Relaxed point defects in Ca2WO5 (P21/c)

Each is one defect in a periodic cell, named by the atoms that it adds and removes. Nearby atoms may have rearranged, and its site needn't be the most stable one. Unless it was free, the lattice is the bulk crystal's, which may come from another functional.

Ca in place of one O atom (Ca33O79W16, charge +4), loosely relaxed in r2SCAN:
128
Lattice="-3.8106 0 -10.4538 7.4344 -10.569 0.0015 -7.4344 -10.569 -0.0015" pbc="T T T"
W -3.784 -15.812 -10.372
O -1.953 -15.167 -10.428
W -3.828 -5.3 -10.405
W -0.128 -5.321 -10.372
O -1.944 -4.684 -10.37
O -5.647 -16.433 -10.299
W -3.685 -10.577 -10.296
W -0.033 -10.363 -10.235
O -1.904 -9.784 -10.134
O 0.41 -14.049 -9.975
O -7.033 -14.227 -9.701
O -6.989 -8.996 -9.68
O 0.547 -8.852 -9.573
O -4.284 -19.671 -9.501
Ca -1.669 -18.394 -9.19
O -4.127 -14.389 -9.21
O -4.141 -9.13 -9.185
O -4.128 -3.84 -9.248
Ca -1.764 -2.615 -9.071
O -3.604 -1.067 -9.054
Ca -1.986 -13.196 -9.041
O -3.444 -16.925 -8.874
Ca -1.838 -7.784 -8.926
O -3.566 -6.357 -8.864
O -0.339 -11.481 -8.792
O -7.728 -11.428 -8.769
O -0.266 -16.539 -8.729
O -3.654 -11.649 -8.744
Ca 1.772 -12.819 -8.623
O -0.253 -6.103 -8.615
Ca -5.685 -12.813 -8.487
Ca -5.642 -7.488 -8.468
Ca 1.885 -7.38 -8.358
Ca 3.606 -10.111 -7.327
O -1.795 -19.317 -7.07
Ca -3.752 -15.432 -7.108
Ca -3.913 -10.161 -7.053
Ca -3.732 -4.854 -7.147
O 1.433 -14.317 -6.889
O -1.794 -14.071 -6.929
O -1.659 -8.783 -6.915
O -1.7 -3.495 -6.855
O -5.883 -14.351 -6.793
Ca -7.674 -10.56 -6.68
O -5.994 -8.968 -6.711
O 1.561 -8.998 -6.727
Ca -0.299 -15.8 -6.528
Ca -0.233 -10.536 -6.479
Ca -0.186 -5.248 -6.49
O -5.462 -11.804 -6.364
O 2.12 -11.778 -6.336
O -5.135 -6.496 -6.322
O 2.289 -6.512 -6.263
O -2.518 -1.033 -6.105
O -2.302 -6.28 -5.953
O -2.393 -16.926 -5.901
O -2.58 -11.648 -5.874
W -1.928 -18.602 -5.319
W 1.746 -13.389 -5.309
O -0.128 -12.628 -5.333
O -0.06 -17.791 -5.239
O -3.794 -14.024 -5.166
W -5.564 -13.327 -5.242
W -1.912 -13.247 -5.175
O -7.536 -12.578 -5.174
O 3.735 -8.73 -5.157
O -3.731 -8.551 -5.239
W -1.958 -7.975 -5.198
W -5.69 -7.879 -5.201
W 1.741 -7.928 -5.153
O -0.014 -7.271 -5.175
O -3.844 -3.284 -5.239
W -1.892 -2.564 -5.215
O -1.044 -20.174 -4.71
O -1.468 -14.889 -4.379
Ca 3.222 -10.915 -4.442
O -1.333 -9.575 -4.434
O 1.309 -14.819 -4.214
O -1.614 -4.05 -4.112
O 1.227 -4.122 -4.137
O -5.708 -9.372 -4.012
O 1.431 -9.447 -4.046
Ca -3.599 -5.394 -3.92
Ca -3.512 -16.082 -3.827
Ca -3.509 -10.636 -3.839
O 1.834 -12.356 -3.661
O -5.172 -12.276 -3.706
O -5.395 -6.831 -3.655
O 2.145 -6.941 -3.605
O -2.072 -7.14 -3.452
O -2.278 -1.498 -3.549
O -2.066 -18.041 -3.393
O -2.033 -12.429 -3.421
Ca -7.029 -11.041 -3.449
Ca -0.087 -16.379 -3.249
Ca -0.057 -11.066 -3.194
Ca -0.102 -5.758 -3.224
Ca 5.3 -9.931 -2.823
Ca 1.737 -13.844 -2
Ca -5.603 -13.735 -1.953
Ca -5.522 -8.32 -1.955
Ca 1.792 -8.391 -1.857
O -3.646 -4.46 -1.835
O -0.312 -20.062 -1.688
O -3.585 -15.158 -1.718
O -3.488 -9.755 -1.72
Ca -1.953 -2.839 -1.706
O 3.472 -10.076 -1.615
O -0.33 -14.783 -1.486
O -0.223 -4.241 -1.499
Ca -2.191 -13.402 -1.358
O -0.291 -9.64 -1.419
Ca -2 -7.995 -1.308
O 0.283 -1.426 -1.302
O 0.352 -17.297 -1.098
O 0.33 -6.775 -1.097
Ca -1.751 -18.303 -1.043
O -4.277 -12.203 -0.791
O 0.963 -11.997 -0.767
O -4.205 -6.865 -0.77
O 3.286 -6.997 -0.662
O 5.411 -11.196 -0.206
O -1.786 -11.351 -0.065
W -7.301 -10.553 -0.106
O -5.563 -9.918 -0.054
W 3.728 -15.795 -0.029
W -3.559 -10.652 -0.041
O -1.877 -5.892 -0.005

Ca in place of one O atom (Ca33O79W16, charge +3, atomic moments summing to 0.7 μB), loosely relaxed in r2SCAN:
128
Lattice="-3.8106 0 -10.4538 7.4344 -10.569 0.0015 -7.4344 -10.569 -0.0015" pbc="T T T"
O -5.646 -16.577 -10.443
W -7.366 -15.906 -10.363
O -5.721 -11.307 -10.41
O 1.733 -11.231 -10.419
W -3.941 -10.671 -10.39
W -7.64 -10.571 -10.415
W -0.159 -10.588 -10.389
O -9.405 -9.886 -10.433
W -3.748 -5.248 -10.428
O -1.975 -9.989 -10.317
O 0.519 -14.256 -9.758
O -6.977 -14.254 -9.71
O -6.984 -8.972 -9.712
O 0.401 -8.969 -9.617
O -4.215 -19.704 -9.305
O -4.176 -14.42 -9.299
O -4.184 -9.161 -9.276
O -4.093 -3.867 -9.249
Ca -1.723 -18.396 -9.146
Ca -1.764 -13.178 -9.141
Ca -1.738 -2.605 -9.082
Ca -1.734 -7.915 -9.037
O -3.467 -6.39 -8.976
O -3.457 -1.08 -8.982
O -3.504 -16.919 -8.93
O -3.536 -11.691 -8.867
O -0.215 -16.66 -8.756
O -0.253 -11.47 -8.682
O -7.714 -11.399 -8.676
O -0.277 -6.104 -8.691
Ca -5.647 -12.794 -8.458
Ca 1.801 -12.787 -8.51
Ca -5.618 -7.499 -8.519
Ca 1.849 -7.503 -8.521
Ca -3.824 -15.42 -7.203
Ca -3.825 -10.119 -7.173
Ca 3.689 -10.144 -7.228
Ca -3.73 -4.879 -7.16
O -1.725 -19.283 -7.008
O -1.747 -14 -7.003
O -1.693 -3.472 -6.982
O -1.706 -8.73 -6.94
O 1.544 -9.052 -6.771
O -5.937 -9.001 -6.782
O -5.968 -14.307 -6.704
O 1.446 -14.26 -6.74
Ca -0.268 -15.797 -6.621
Ca -7.688 -10.483 -6.574
Ca -0.287 -10.496 -6.642
Ca -0.251 -5.248 -6.461
O 2.246 -11.764 -6.423
O -5.19 -6.499 -6.369
O -5.189 -11.827 -6.326
O 2.082 -6.462 -6.34
O -2.4 -0.989 -6.054
O -2.436 -16.833 -6.008
O -2.415 -11.531 -6.013
O -2.349 -6.331 -6.002
W -2.047 -18.532 -5.274
O -0.091 -17.817 -5.26
O -3.701 -13.854 -5.256
W 1.927 -13.2 -5.263
W -1.758 -13.108 -5.31
O -0.014 -12.43 -5.295
O 3.631 -8.591 -5.278
W 1.611 -7.946 -5.307
O -3.74 -3.266 -5.306
W -1.813 -2.565 -5.274
W -5.503 -13.277 -5.203
O -7.452 -12.562 -5.237
O -3.783 -8.655 -5.235
W -2.057 -7.984 -5.184
W -5.771 -7.91 -5.245
O -0.046 -7.14 -4.935
O -1.179 -14.769 -4.562
O -1.403 -20.089 -4.485
O -1.298 -9.528 -4.472
O -1.5 -4.232 -4.485
O -5.97 -9.398 -4.101
Ca -3.078 -15.7 -4.05
O -5.872 -14.788 -3.955
O 1.553 -14.631 -4.032
Ca -3.775 -5.302 -3.962
Ca -3.61 -10.677 -3.894
Ca 3.849 -10.585 -3.866
O 1.554 -9.107 -3.847
O -5.366 -12.17 -3.68
O 2.071 -12.071 -3.73
O -5.359 -6.898 -3.698
O -2.135 -17.666 -3.511
O -2.089 -12.432 -3.526
O -2.33 -7.173 -3.46
O -2.109 -1.779 -3.536
Ca 0.068 -16.283 -3.288
Ca -7.473 -10.973 -3.312
Ca -0.006 -10.993 -3.273
Ca -0.679 -5.662 -3.132
Ca 2.169 -5.778 -2.368
Ca 1.831 -13.599 -1.974
Ca -5.604 -8.394 -1.967
Ca -5.704 -13.472 -1.903
O -3.492 -15.136 -1.775
O -3.459 -4.513 -1.804
O -3.552 -9.861 -1.74
O 3.867 -9.78 -1.686
Ca 1.744 -8.638 -1.679
O -0.288 -20.045 -1.544
O -0.352 -14.808 -1.529
O -0.339 -9.556 -1.477
O -0.34 -4.164 -1.48
Ca -2.063 -18.584 -1.391
Ca -2.07 -13.26 -1.365
Ca -2.094 -2.624 -1.392
Ca -2.132 -8.111 -1.329
O 0.439 -6.681 -1.325
O 0.401 -17.288 -1.161
O 0.245 -1.419 -1.231
O 0.353 -12.041 -1.145
O 3.192 -6.956 -0.788
O -4.236 -6.927 -0.772
O -4.283 -12.241 -0.692
O 3.187 -12.214 -0.746
O -1.79 -6.018 -0.074
W -3.598 -5.317 -0.063
O 1.903 -4.664 -0.122
W 0.149 -15.82 -0.022
O 1.925 -15.169 -0.043
W 7.34 -10.574 -0.01

Ca in place of one O atom (Ca33O79W16, charge +1, atomic moments summing to 0.9 μB), loosely relaxed in r2SCAN:
128
Lattice="-3.8106 0 -10.4538 7.4344 -10.569 0.0015 -7.4344 -10.569 -0.0015" pbc="T T T"
O -5.666 -16.565 -10.451
W -7.423 -15.871 -10.358
O -5.715 -11.31 -10.414
O 1.735 -11.232 -10.434
W -3.922 -10.674 -10.405
W -7.63 -10.569 -10.415
W -0.156 -10.591 -10.402
O -1.976 -9.976 -10.357
O -9.399 -9.87 -10.445
W -3.757 -5.262 -10.412
O 0.514 -14.258 -9.779
O -6.928 -14.227 -9.726
O -6.979 -8.968 -9.71
O 0.389 -8.974 -9.62
O -4.231 -19.678 -9.341
O -4.171 -14.423 -9.278
O -4.191 -9.173 -9.286
Ca -1.729 -18.385 -9.146
Ca -1.754 -13.188 -9.14
Ca -1.736 -7.904 -9.067
O -3.98 -3.796 -9.149
Ca -1.768 -2.621 -9.077
O -3.472 -6.409 -8.96
O -3.441 -1.035 -8.991
O -3.523 -16.928 -8.919
O -3.518 -11.691 -8.873
O -0.227 -16.665 -8.745
O -0.248 -11.462 -8.688
O -7.715 -11.393 -8.677
O -0.29 -6.083 -8.683
Ca -5.636 -12.78 -8.457
Ca 1.856 -12.831 -8.532
Ca -5.614 -7.482 -8.522
Ca 1.811 -7.508 -8.485
Ca -3.878 -15.451 -7.184
Ca -3.791 -10.115 -7.18
Ca 3.69 -10.12 -7.233
Ca -3.681 -4.879 -7.178
O -1.736 -19.292 -7.031
O -1.754 -14.003 -7.004
O -1.637 -3.459 -6.958
O -1.672 -8.735 -6.939
O -5.928 -9 -6.794
O 1.695 -9.043 -6.771
O -5.971 -14.267 -6.703
O 1.43 -14.278 -6.743
Ca -0.295 -15.803 -6.621
Ca -7.694 -10.468 -6.583
Ca -0.163 -10.453 -6.636
O 2.249 -11.787 -6.435
O -5.148 -6.495 -6.359
O 1.947 -6.444 -6.379
Ca -0.203 -5.263 -6.411
O -5.178 -11.799 -6.322
O -2.442 -16.841 -6.018
O -2.402 -11.533 -6.012
O -2.307 -6.328 -6
O -2.416 -0.991 -6.048
W -2.045 -18.542 -5.273
O -0.067 -17.821 -5.299
W 1.926 -13.219 -5.275
W -1.764 -13.115 -5.311
O -0.012 -12.442 -5.299
O -3.766 -8.641 -5.263
W -5.75 -7.91 -5.257
O -3.735 -3.278 -5.316
W -1.804 -2.561 -5.269
O -3.705 -13.859 -5.249
W -5.501 -13.253 -5.19
O -7.448 -12.526 -5.224
O 3.654 -8.564 -5.209
W -2.021 -7.982 -5.176
W 1.582 -7.918 -5.229
O -0.072 -7.123 -4.793
O -1.209 -14.778 -4.553
O -1.376 -20.104 -4.51
O -1.499 -4.216 -4.461
O -1.331 -9.543 -4.443
O -5.939 -9.398 -4.105
Ca -3.131 -15.755 -4.042
O -5.905 -14.727 -3.961
O 1.538 -14.653 -4.045
Ca -3.797 -5.317 -3.987
Ca -3.589 -10.649 -3.902
Ca 3.833 -10.59 -3.884
O 1.478 -9.258 -3.927
O -5.341 -12.143 -3.67
O 2.085 -12.114 -3.728
O -5.38 -6.897 -3.695
O -2.055 -17.663 -3.512
O -2.086 -12.426 -3.525
O -2.409 -7.191 -3.457
O -2.107 -1.765 -3.528
Ca 0.042 -16.297 -3.29
Ca -7.462 -10.96 -3.316
Ca -0.01 -11.033 -3.279
Ca -0.767 -5.674 -3.063
Ca 2.081 -5.758 -2.343
Ca 1.835 -13.636 -1.973
Ca -5.6 -8.391 -1.972
Ca -5.703 -13.47 -1.895
O -3.507 -15.123 -1.8
Ca 1.732 -8.623 -1.775
O -3.467 -4.519 -1.826
O -3.543 -9.856 -1.738
O 3.879 -9.788 -1.701
O -0.293 -20.025 -1.564
O -0.35 -14.809 -1.527
O -0.348 -9.594 -1.497
O -0.314 -4.155 -1.466
Ca -2.087 -18.554 -1.378
Ca -2.091 -13.28 -1.368
O 0.357 -6.762 -1.385
Ca -2.082 -2.637 -1.398
Ca -2.098 -8.112 -1.327
O 0.405 -17.291 -1.152
O 0.255 -1.396 -1.244
O 0.368 -12.065 -1.139
O 3.179 -6.954 -0.789
O -4.246 -6.938 -0.774
O -4.285 -12.231 -0.691
O 3.179 -12.221 -0.747
O -1.83 -6.043 -0.062
W -3.602 -5.329 -0.07
O 1.949 -4.624 -0.089
W 0.109 -15.833 -0.01
O 1.907 -15.189 -0.03
W 7.343 -10.551 -0.022

W in place of one O atom (Ca32O79W17, charge +2), loosely relaxed in r2SCAN:
128
Lattice="-3.8106 0 -10.4538 7.4344 -10.569 0.0015 -7.4344 -10.569 -0.0015" pbc="T T T"
W -3.69 -5.284 -10.452
O -1.909 -15.16 -10.423
O -5.685 -11.285 -10.433
O 1.756 -11.288 -10.433
W -0.032 -10.582 -10.437
O -1.953 -9.85 -10.402
O 0.479 -14.153 -9.761
O -6.988 -14.234 -9.746
O 0.57 -8.932 -9.746
O -7.56 -9.119 -9.422
O -4.428 -9.13 -9.424
O -4.161 -14.322 -9.334
O -4.09 -3.862 -9.257
O -3.794 -19.773 -9.118
Ca -1.747 -13.13 -9.11
Ca -1.645 -7.83 -9.108
Ca -1.722 -2.841 -9.058
O -3.673 -16.834 -8.952
O -3.464 -11.578 -8.918
W -9.335 -10.304 -8.916
O -3.508 -6.406 -8.933
Ca -1.772 -17.942 -8.799
O -3.29 -1.125 -8.777
O -0.318 -11.331 -8.714
O -0.194 -6.073 -8.714
O -0.108 -16.494 -8.639
O -7.817 -11.565 -8.578
Ca -5.656 -12.759 -8.529
Ca 1.85 -12.801 -8.531
Ca -5.674 -7.453 -8.479
Ca 1.867 -7.49 -8.508
O -1.781 -19.7 -7.246
Ca -3.784 -15.358 -7.21
Ca -3.82 -10.097 -7.198
Ca -3.782 -4.876 -7.158
O -1.74 -14.013 -6.98
Ca 3.378 -10.187 -6.972
O -1.742 -8.735 -6.987
O -1.729 -3.47 -6.885
O -5.97 -14.276 -6.784
O 1.564 -14.298 -6.801
O 1.435 -8.93 -6.76
O -5.875 -8.951 -6.745
Ca -0.271 -10.527 -6.561
Ca -0.249 -5.231 -6.554
O -2.19 -17.142 -6.469
Ca -0.182 -15.732 -6.497
Ca -7.446 -10.55 -6.483
O 1.945 -11.783 -6.424
O -5.311 -11.749 -6.406
O -5.228 -6.467 -6.355
O -5.115 -17.038 -6.305
O -2.513 -11.594 -5.968
O -2.391 -6.303 -5.984
O -2.643 -1.067 -5.849
W -1.981 -18.545 -5.267
O -3.806 -13.879 -5.269
W -5.594 -13.232 -5.252
O 3.698 -8.61 -5.26
O -0.06 -17.822 -5.206
W 1.858 -13.274 -5.242
W -1.884 -13.189 -5.229
O -0.101 -12.592 -5.214
O -7.515 -12.54 -5.226
O -3.756 -8.597 -5.189
W -1.982 -7.967 -5.233
W -5.696 -7.87 -5.184
W 1.706 -7.873 -5.199
O -0.054 -7.215 -5.219
O -3.792 -3.366 -5.174
W -1.88 -2.611 -5.174
O -1.265 -20.128 -4.671
O -1.55 -14.915 -4.514
O -1.323 -9.561 -4.509
O -1.47 -4.237 -4.342
O -6.024 -14.675 -4.089
O 1.275 -14.654 -4.126
O 1.546 -9.39 -4.087
O -5.954 -9.356 -4.041
Ca -3.731 -15.831 -3.893
Ca -3.595 -10.631 -3.9
Ca -3.522 -5.368 -3.887
Ca 3.832 -10.66 -3.808
O -2.196 -17.678 -3.659
O -5.343 -12.157 -3.706
O 2.122 -12.175 -3.723
O 2.106 -6.871 -3.65
O -5.3 -6.823 -3.673
O -2.131 -12.411 -3.481
O -2.061 -7.135 -3.481
O -2.033 -1.758 -3.422
Ca -0.102 -16.264 -3.29
Ca -7.426 -10.979 -3.295
Ca 0.014 -11.023 -3.304
Ca -0.059 -5.706 -3.262
Ca -5.629 -13.696 -1.975
Ca 1.822 -13.632 -1.969
Ca 1.82 -8.394 -1.934
Ca -5.588 -8.26 -1.885
O -3.559 -15.033 -1.782
O -3.558 -4.474 -1.761
O 3.859 -9.725 -1.748
O -3.558 -9.627 -1.742
O -0.334 -14.743 -1.573
O -0.259 -9.525 -1.598
O -0.298 -19.963 -1.539
O -0.308 -4.201 -1.496
Ca -2.145 -18.56 -1.393
Ca -2.04 -13.262 -1.355
Ca -1.877 -7.955 -1.377
Ca -2.072 -2.698 -1.366
O 0.414 -17.197 -1.199
O 0.314 -12.024 -1.171
O 0.338 -6.74 -1.189
O 0.448 -1.419 -1.159
O -4.309 -12.212 -0.784
O 3.173 -12.153 -0.79
O 3.189 -6.928 -0.757
O -4.236 -6.893 -0.611
W -3.692 -10.622 -0.166
O -1.834 -16.532 -0.131
W -3.588 -15.895 -0.05
W -7.369 -10.552 -0.108
W 0.105 -15.746 -0.049
W 0.044 -10.551 -0.01
O -1.822 -5.957 -0.037
W -3.573 -5.261 -0.016
O 1.906 -4.676 -0.033

W in place of one O atom (Ca32O79W17, charge +4), loosely relaxed in r2SCAN:
128
Lattice="-3.8106 0 -10.4538 7.4344 -10.569 0.0015 -7.4344 -10.569 -0.0015" pbc="T T T"
O -1.889 -15.229 -10.37
W -0.237 -10.522 -10.357
O -5.595 -5.897 -10.403
W -3.737 -5.293 -10.426
O 1.734 -11.332 -10.25
O -2.009 -9.777 -10.342
O -8.456 -9.103 -10.07
O -6.969 -14.173 -9.799
O 0.552 -14.176 -9.749
O 0.575 -8.942 -9.702
O -4.77 -9.147 -9.607
O -4.025 -14.303 -9.289
O -3.786 -19.856 -9.211
O -3.994 -3.865 -9.194
Ca -1.784 -13.148 -9.064
O -3.458 -11.479 -8.96
W -9.447 -10.463 -8.968
Ca -1.599 -7.738 -9.041
Ca -1.694 -2.967 -9.017
O -3.763 -16.845 -8.891
O -3.471 -6.421 -8.903
O -3.293 -1.221 -8.795
Ca -1.911 -18.001 -8.705
O -0.174 -16.605 -8.705
O -7.76 -11.452 -8.683
O -0.356 -11.334 -8.673
O -0.17 -5.981 -8.697
Ca 1.856 -12.869 -8.459
Ca -5.584 -12.797 -8.546
Ca -5.601 -7.334 -8.451
Ca 1.775 -7.431 -8.441
O -9.172 -9.313 -7.443
Ca -3.761 -15.357 -7.175
Ca -3.802 -10.083 -7.179
Ca -3.731 -4.875 -7.096
O -1.713 -14.064 -6.982
O -1.724 -8.734 -6.985
Ca 3.384 -10.173 -6.929
O -1.709 -3.458 -6.861
O -5.944 -14.27 -6.816
O -5.903 -8.908 -6.774
O 1.57 -14.334 -6.737
O 1.475 -8.92 -6.728
Ca -0.18 -15.774 -6.523
Ca -7.434 -10.545 -6.512
Ca -0.251 -10.515 -6.543
Ca -0.222 -5.196 -6.484
O -2.168 -17.225 -6.431
O 1.997 -11.801 -6.386
O -5.297 -11.74 -6.437
O -5.072 -17.027 -6.25
O -5.213 -6.451 -6.34
O -2.478 -11.62 -6.016
O -2.337 -6.302 -5.981
O -2.627 -1.057 -5.84
O -3.79 -13.864 -5.28
W -5.57 -13.23 -5.279
W 1.886 -13.289 -5.2
W -1.841 -13.204 -5.244
O -0.073 -12.602 -5.218
O -7.498 -12.529 -5.248
O -3.741 -8.592 -5.201
O 3.767 -8.597 -5.218
W -1.961 -7.96 -5.222
W -5.659 -7.864 -5.178
W 1.734 -7.86 -5.163
O -0.02 -7.222 -5.2
W -1.947 -18.472 -5.091
O -0.04 -17.795 -5.138
O -3.765 -3.361 -5.134
W -1.863 -2.596 -5.143
O -1.226 -20.094 -4.704
O -1.523 -14.931 -4.514
O -1.292 -9.564 -4.523
O -1.446 -4.226 -4.321
O -6.033 -14.683 -4.137
O 1.311 -14.642 -4.052
O 1.619 -9.386 -4.064
O -5.916 -9.349 -4.047
Ca -3.745 -15.8 -3.913
Ca -3.558 -10.658 -3.943
Ca 3.823 -10.668 -3.775
Ca -3.497 -5.352 -3.79
O -5.34 -12.164 -3.733
O 2.121 -12.173 -3.679
O -5.278 -6.813 -3.675
O 2.128 -6.857 -3.616
O -2.172 -17.622 -3.512
O -2.117 -12.419 -3.519
O -2.03 -7.143 -3.481
Ca -7.376 -10.984 -3.376
O -2.003 -1.732 -3.413
Ca 0.043 -11.018 -3.335
Ca -0.034 -16.263 -3.247
Ca -0.049 -5.714 -3.246
Ca -5.723 -13.727 -2.022
Ca 1.808 -13.62 -1.926
Ca 1.853 -8.366 -1.92
Ca -5.403 -8.228 -1.875
O -3.568 -15.04 -1.806
O -3.461 -9.729 -1.81
O 3.91 -9.762 -1.685
O -3.597 -4.353 -1.735
O -0.252 -19.906 -1.586
O -0.157 -9.513 -1.634
O -0.326 -14.776 -1.528
O -0.326 -4.196 -1.464
Ca -2.036 -13.297 -1.443
Ca -2.201 -18.529 -1.317
Ca -1.82 -7.938 -1.349
Ca -2.087 -2.663 -1.342
O 0.309 -1.378 -1.258
O 0.179 -12.03 -1.182
O 0.369 -6.734 -1.165
O 0.553 -17.219 -1.09
O -4.336 -12.237 -1.019
O -3.927 -6.838 -0.891
O 3.13 -12.123 -0.719
O 3.212 -6.926 -0.712
W -3.761 -10.749 -0.264
W 7.192 -10.539 -0.241
O -1.833 -16.503 -0.142
W -3.614 -15.848 -0.073
W -0.108 -10.552 -0.06
O 1.913 -4.682 -0.059
W 0.071 -15.782 -0.01
O -1.959 -11.354 -0.002
W -3.615 -5.238 -0.022

W in place of one O atom (Ca32O79W17, charge +6), loosely relaxed in r2SCAN:
128
Lattice="-3.8106 0 -10.4538 7.4344 -10.569 0.0015 -7.4344 -10.569 -0.0015" pbc="T T T"
W -3.855 -10.579 -10.453
O -5.657 -16.464 -10.441
W -0.142 -5.3 -10.438
O -1.926 -4.652 -10.403
O 1.916 -11.377 -10.289
W -11.04 -10.691 -10.262
W -0.305 -10.544 -10.042
O -6.923 -8.976 -9.768
O 0.575 -8.978 -9.813
O -6.983 -14.245 -9.714
O 0.349 -14.233 -9.682
O -4.181 -14.395 -9.386
O -4.267 -3.828 -9.404
O -4.043 -19.747 -9.269
O -4.047 -9.112 -9.287
Ca -1.59 -2.628 -9.243
Ca -1.668 -18.477 -9.14
Ca -1.902 -13.268 -9.089
Ca -1.834 -7.8 -9.075
O -3.425 -16.927 -9.007
O -3.491 -11.625 -8.907
O -3.494 -6.31 -8.918
O -7.7 -11.359 -8.785
O -3.32 -1.128 -8.8
O -0.219 -16.737 -8.742
O -0.22 -6.169 -8.731
Ca -5.62 -12.76 -8.56
Ca -5.587 -7.511 -8.574
Ca 1.894 -7.51 -8.564
O -0.228 -11.545 -8.487
Ca 1.776 -12.832 -8.433
Ca -3.92 -15.332 -7.297
Ca -3.744 -10.147 -7.174
Ca -3.837 -4.872 -7.204
Ca 3.731 -10.105 -7.136
O -1.756 -14.038 -7.013
O -1.638 -3.468 -7.036
O -1.584 -19.415 -6.864
O -1.725 -8.713 -6.948
O -5.986 -14.259 -6.809
O -5.801 -9.004 -6.838
O 1.607 -9.008 -6.807
Ca -0.182 -15.723 -6.716
O 1.564 -14.27 -6.735
Ca -7.429 -10.569 -6.65
Ca -0.136 -5.352 -6.657
O -5.356 -6.458 -6.458
O 2.15 -6.46 -6.472
O -5.275 -11.777 -6.432
Ca -0.233 -10.441 -6.406
O -2.503 -16.746 -6.247
O 2.341 -11.742 -6.24
O -2.4 -11.597 -5.955
O -2.423 -6.25 -5.965
O -2.285 -0.89 -5.65
W -2.011 -18.224 -5.472
O -0.119 -17.752 -5.404
W -1.899 -2.703 -5.425
O -3.77 -13.905 -5.282
W -1.951 -13.269 -5.267
W -5.642 -13.227 -5.269
O -0.043 -12.576 -5.282
O 3.775 -8.558 -5.307
W -5.715 -7.898 -5.319
W 1.702 -7.872 -5.288
O -0.065 -7.267 -5.257
O -3.686 -3.211 -5.266
W 1.729 -13.206 -5.197
O -7.487 -12.541 -5.189
O -3.818 -8.629 -5.167
W -2.038 -7.938 -5.207
O -1.347 -14.896 -4.562
O -1.383 -9.512 -4.433
Ca 3.432 -10.666 -4.234
O 1.43 -9.388 -4.168
O -6.445 -9.283 -4.228
O -1.432 -3.994 -4.237
O -5.959 -14.686 -4.116
O 1.654 -14.693 -4.058
Ca -3.639 -15.843 -3.898
Ca -3.445 -10.714 -3.899
Ca -3.577 -5.301 -3.892
O -5.277 -6.917 -3.778
O 2.175 -6.878 -3.768
O -2.018 -17.707 -3.685
O -5.258 -12.156 -3.739
O 2.002 -12.182 -3.621
O -2.029 -12.491 -3.495
O -2.062 -7.055 -3.507
Ca 0.085 -16.234 -3.377
Ca -7.256 -11.163 -3.288
Ca -0.018 -5.707 -3.306
Ca -0.032 -11.043 -3.226
O 5.319 -11.917 -2.866
O 4.006 -9.381 -2.342
Ca -5.517 -13.706 -1.991
Ca -5.608 -8.323 -2.03
Ca 1.803 -8.318 -2.011
Ca 1.942 -13.662 -1.923
O -3.513 -15.104 -1.765
O -3.538 -9.756 -1.808
O -3.516 -4.518 -1.743
O -0.194 -14.779 -1.602
W 5.049 -10.617 -1.558
O -0.115 -4.234 -1.579
O -0.708 -20.249 -1.523
Ca -2.013 -18.167 -1.472
O -0.315 -9.526 -1.528
Ca -2.026 -13.386 -1.36
Ca -2.045 -7.962 -1.41
O 0.248 -17.348 -1.283
O 0.343 -6.762 -1.192
Ca -1.931 -3.027 -1.164
O 0.613 -11.97 -1.059
O 0.52 -1.408 -1.117
O 3.508 -11.921 -0.933
O -4.196 -12.216 -0.809
O -4.305 -6.942 -0.763
O 3.225 -6.935 -0.78
W -0.015 -15.875 -0.064
O -1.826 -11.302 -0.084
W -3.647 -10.581 -0.097
O -5.545 -9.869 -0.098
O -1.866 -5.926 -0.073
W 3.657 -15.889 -0.002
O 1.864 -15.211 -0.022
O 1.897 -9.785 -0.03
W -0.033 -5.329 -0.029
